Relaxed structures: Fm-3m TiN(100) on Fm-3m Pt(100)

4 cells of TiN(100) on 5 of Pt(100), with [01-1] along [01-3]; the film is strained by +4.0% and +4.0% in the plane and −1.4% along its normal. The learned potential PET-MAD placed the film on the substrate, for up to three pairs of terminations. DFT then relaxed up to 6 Å on each side of the interface, with the rest of the substrate held and the rest of the film rigid, and the same atoms of each slab alone.

The interface (24 N, 30 Pt and 24 Ti atoms), relaxed in r2SCAN+rVV10:
78
Lattice="2.7828 5.5655 0 -5.5655 2.7828 0 0 0 35.84" pbc="T T F"
Pt -1.391 1.393 6.676
Pt -4.174 4.176 6.676
Pt -1.391 4.176 6.676
Pt 1.392 4.176 6.676
Pt -1.391 6.959 6.676
Pt 0 0 8.589
Pt -2.783 2.783 8.589
Pt 0 2.782 8.589
Pt -2.783 5.565 8.589
Pt 0 5.565 8.589
Pt -1.392 1.392 10.55
Pt -4.175 4.174 10.55
Pt -1.392 4.174 10.55
Pt 1.39 4.174 10.55
Pt -1.392 6.957 10.55
Pt 0 0 12.502
Pt -2.794 2.78 12.516
Pt 0.001 2.787 12.474
Pt -2.783 5.562 12.474
Pt 0.011 5.568 12.517
Pt -1.39 4.174 14.445
Pt -1.342 1.425 14.452
Pt 1.401 4.125 14.468
Pt -4.179 4.223 14.468
Pt -1.438 6.924 14.451
Pt -2.813 2.776 16.336
Pt 0.036 5.573 16.334
Pt -5.563 2.783 16.415
Pt -0.03 2.809 16.643
Pt -2.744 5.54 16.643
Ti -4.715 4.08 18.636
Ti 1.954 4.269 18.639
Ti -1.976 2.643 18.698
N 0.024 3.439 18.714
N -2.785 4.91 18.714
Ti -0.786 5.706 18.698
N -1.436 0.731 18.876
N -1.327 7.618 18.876
Ti -4.187 2.127 20.839
N -2.059 2.794 20.787
Ti 0.019 3.435 20.799
N -4.845 4.168 20.752
N 2.084 4.182 20.753
Ti -2.781 4.914 20.799
N -0.702 5.555 20.788
Ti 1.428 6.223 20.839
N -1.387 0.7 22.912
N -4.157 2.083 22.912
Ti -2.037 2.787 22.89
N 0.009 3.482 22.878
Ti -4.816 4.178 22.892
Ti 2.057 4.172 22.891
N -2.769 4.868 22.878
Ti -0.724 5.562 22.89
Ti -1.382 0.697 24.978
Ti -4.165 2.089 24.978
N -2.074 2.783 24.957
Ti 0.009 3.48 24.978
N -4.857 4.174 24.957
Ti -2.774 4.871 24.978
N -0.682 5.566 24.957
N -3.465 6.957 24.957
Ti -2.076 2.783 27.038
Ti -4.859 4.175 27.038
Ti -0.684 5.566 27.038
Ti -3.467 6.957 27.038
N -1.379 0.695 27.057
N -4.161 2.087 27.057
N 0.013 3.478 27.057
N -2.77 4.869 27.057
Ti -1.379 0.695 29.002
Ti -4.161 2.087 29.002
Ti 0.013 3.478 29.002
Ti -2.77 4.869 29.002
N -2.073 2.784 29.149
N -4.856 4.176 29.149
N -0.682 5.567 29.149
N -3.465 6.958 29.149

The strained slab of Fm-3m TiN(100) alone (24 N and 24 Ti atoms), relaxed in r2SCAN+rVV10:
48
Lattice="2.7828 5.5655 0 -5.5655 2.7828 0 0 0 24" pbc="T T F"
N -1.376 0.697 6.773
N -4.158 2.089 6.773
N 0.016 3.48 6.773
N -2.767 4.872 6.773
Ti -2.071 2.784 6.917
Ti -4.854 4.175 6.917
Ti -0.68 5.567 6.917
Ti -3.463 6.958 6.917
Ti -1.376 0.697 8.894
Ti -4.159 2.089 8.894
N -2.071 2.784 8.864
Ti 0.016 3.48 8.894
N -4.854 4.176 8.864
Ti -2.767 4.871 8.894
N -0.68 5.567 8.864
N -3.463 6.958 8.864
Ti -2.071 2.784 10.944
Ti -4.854 4.176 10.944
Ti -0.68 5.567 10.944
Ti -3.463 6.958 10.944
N -1.375 0.697 10.979
N -4.158 2.089 10.979
N 0.016 3.48 10.979
N -2.767 4.871 10.979
Ti -1.377 0.698 13.05
Ti -4.16 2.09 13.05
N -2.069 2.784 13.029
Ti 0.014 3.481 13.05
N -4.852 4.175 13.029
Ti -2.769 4.872 13.05
N -0.677 5.567 13.029
N -3.46 6.958 13.029
N -1.373 0.696 15.129
N -4.156 2.088 15.129
Ti -2.071 2.784 15.109
N 0.018 3.479 15.129
Ti -4.853 4.176 15.109
N -2.765 4.87 15.129
Ti -0.679 5.567 15.109
Ti -3.462 6.958 15.109
Ti -1.374 0.696 17.074
Ti -4.156 2.088 17.074
Ti 0.018 3.479 17.074
Ti -2.765 4.87 17.074
N -2.068 2.785 17.221
N -4.851 4.177 17.221
N -0.677 5.568 17.221
N -3.46 6.959 17.221
